Relaxed point defects in Zr6Ru7Al16 (Fm-3m)

Each is one defect in a periodic cell, named by the atoms that it adds and removes. Nearby atoms may have rearranged, and its site needn't be the most stable one. Unless it was free, the lattice is the bulk crystal's, which may come from another functional.

One Zr vacancy (Al32Ru14Zr11, net moment 3 μB), relaxed in r2SCAN:
57
Lattice="6.1573 6.1573 0 6.1573 -6.1573 0 0 0 -12.2487" pbc="T T T"
Al 1.517 -1.397 -10.806
Al 1.517 1.397 -10.806
Al 4.683 -4.669 -10.749
Al 4.683 4.669 -10.749
Al 4.116 -1.915 -10.33
Al 4.116 1.915 -10.33
Al 8.208 -2.053 -10.224
Al 8.208 2.053 -10.224
Zr 6.233 0 -9.611
Ru 6.135 -3.005 -9.266
Ru 6.135 3.005 -9.266
Ru 9.199 0 -9.211
Ru 3.088 0 -9.142
Zr 12.307 0 -8.606
Al 8.143 -4.121 -8.161
Al 8.143 4.121 -8.161
Al 4.146 -4.128 -8.141
Al 4.146 4.128 -8.141
Al 4.675 -1.493 -7.582
Al 4.675 1.493 -7.582
Al 7.653 -1.499 -7.547
Al 7.653 1.499 -7.547
Zr 6.148 -3.707 -6.124
Ru 3.071 -3.061 -6.124
Zr 2.476 0 -6.124
Ru 6.162 0 -6.124
Zr 9.883 0 -6.124
Ru 3.071 3.061 -6.124
Zr 6.148 3.707 -6.124
Al 4.675 -1.493 -4.667
Al 7.653 -1.499 -4.702
Al 4.675 1.493 -4.667
Al 7.653 1.499 -4.702
Al 4.146 -4.128 -4.108
Al 8.143 -4.121 -4.088
Al 4.146 4.128 -4.108
Al 8.143 4.121 -4.088
Zr 12.307 0 -3.643
Ru 3.088 0 -3.107
Ru 6.135 -3.005 -2.983
Ru 9.199 0 -3.038
Ru 6.135 3.005 -2.983
Zr 6.233 0 -2.638
Al 8.208 -2.053 -2.025
Al 8.208 2.053 -2.025
Al 4.116 -1.915 -1.919
Al 4.116 1.915 -1.919
Al 4.683 -4.669 -1.5
Al 4.683 4.669 -1.5
Al 1.517 -1.397 -1.443
Al 1.517 1.397 -1.443
Ru 9.239 -3.052 0
Zr 6.223 -2.671 0
Zr 8.731 0 0
Ru 12.244 0 0
Zr 6.223 2.671 0
Ru 9.239 3.052 0

One Ru vacancy (Al32Ru13Zr12, net moment 1.3 μB), relaxed in r2SCAN:
57
Lattice="6.1573 6.1573 0 6.1573 -6.1573 0 0 0 -12.2487" pbc="T T T"
Al 4.683 -4.683 -10.804
Al 1.474 -1.474 -10.804
Al 1.474 1.474 -10.804
Al 4.683 4.683 -10.804
Al 4.134 -2.024 -10.228
Al 8.181 -2.024 -10.228
Al 4.134 2.024 -10.228
Al 8.181 2.024 -10.228
Zr 6.157 0 -9.819
Ru 6.157 -3.125 -9.196
Ru 3.032 0 -9.196
Ru 9.282 0 -9.196
Ru 6.157 3.125 -9.196
Zr 0 0 -8.561
Al 4.124 -4.124 -8.133
Al 2.034 -2.034 -8.133
Al 2.034 2.034 -8.133
Al 4.124 4.124 -8.133
Al 4.696 -1.462 -7.616
Al 7.619 -1.462 -7.616
Al 4.696 1.462 -7.616
Al 7.619 1.462 -7.616
Zr 6.157 -3.601 -6.124
Ru 3.079 -3.079 -6.124
Zr 2.557 0 -6.124
Ru 6.157 0 -6.124
Zr 9.758 0 -6.124
Ru 3.079 3.079 -6.124
Zr 6.157 3.601 -6.124
Al 4.696 -1.462 -4.632
Al 7.619 -1.462 -4.632
Al 4.696 1.462 -4.632
Al 7.619 1.462 -4.632
Al 4.124 -4.124 -4.116
Al 2.034 -2.034 -4.116
Al 2.034 2.034 -4.116
Al 4.124 4.124 -4.116
Zr 0 0 -3.688
Ru 6.157 -3.125 -3.053
Ru 3.032 0 -3.053
Ru 9.282 0 -3.053
Ru 6.157 3.125 -3.053
Zr 6.157 0 -2.429
Al 4.134 -2.024 -2.021
Al 8.181 -2.024 -2.021
Al 4.134 2.024 -2.021
Al 8.181 2.024 -2.021
Al 4.683 -4.683 -1.445
Al 1.474 -1.474 -1.445
Al 1.474 1.474 -1.445
Al 4.683 4.683 -1.445
Ru 3.079 -3.079 0
Zr 6.157 -2.408 0
Zr 3.749 0 0
Zr 8.565 0 0
Zr 6.157 2.408 0
Ru 3.079 3.079 0

One Al vacancy (Al31Ru14Zr12, net moment 0.8 μB), relaxed in r2SCAN:
57
Lattice="6.1573 6.1573 0 6.1573 -6.1573 0 0 0 -12.2487" pbc="T T T"
Zr 8.644 -0.025 -12.235
Zr 6.133 2.485 -12.235
Ru 1.459 1.457 -10.863
Al 4.86 -4.718 -10.835
Al 1.44 -1.298 -10.835
Al 4.697 4.696 -10.794
Al 8.174 -2.124 -10.244
Al 4.113 -2.045 -10.214
Al 4.035 2.015 -10.244
Al 8.21 2.051 -10.245
Zr 6.148 -0.01 -9.73
Ru 9.265 -0.016 -9.259
Ru 6.143 3.107 -9.259
Ru 6.118 -3.024 -9.123
Ru 3.134 -0.041 -9.123
Zr 0.015 0.014 -8.591
Al 2.029 2.028 -8.266
Al 10.264 2.019 -8.165
Al 8.178 4.106 -8.165
Al 4.131 4.13 -8.145
Al 4.681 -1.478 -7.569
Al 7.651 -1.446 -7.605
Al 4.712 1.492 -7.605
Al 7.629 1.471 -7.613
Zr 6.175 -3.613 -6.179
Zr 2.546 0.017 -6.179
Ru 3.048 3.046 -6.162
Ru 6.171 0.013 -6.11
Zr 9.784 0.01 -6.114
Ru 9.223 3.064 -6.13
Zr 6.169 3.625 -6.114
Al 4.687 -1.471 -4.664
Al 7.628 -1.488 -4.665
Al 4.67 1.469 -4.665
Al 7.64 1.482 -4.656
Al 4.124 4.123 -4.155
Al 4.153 -4.114 -4.13
Al 2.044 -2.006 -4.13
Al 2.017 2.016 -4.104
Zr 6.149 6.148 -3.779
Ru 9.244 0.01 -3.084
Ru 6.168 3.086 -3.084
Ru 6.162 -3.097 -3.013
Ru 3.062 0.004 -3.013
Zr 6.172 0.014 -2.547
Al 4.133 -2.025 -2.032
Al 8.208 -2.026 -2.046
Al 4.133 2.05 -2.046
Al 8.184 2.026 -2.012
Al 10.832 1.459 -1.489
Al 4.732 4.731 -1.506
Al 7.618 4.673 -1.489
Al 1.435 1.434 -1.328
Ru 3.184 3.183 -0.056
Ru 3.102 -3.057 -0.011
Zr 6.177 -2.506 -0.005
Zr 3.652 0.019 -0.005
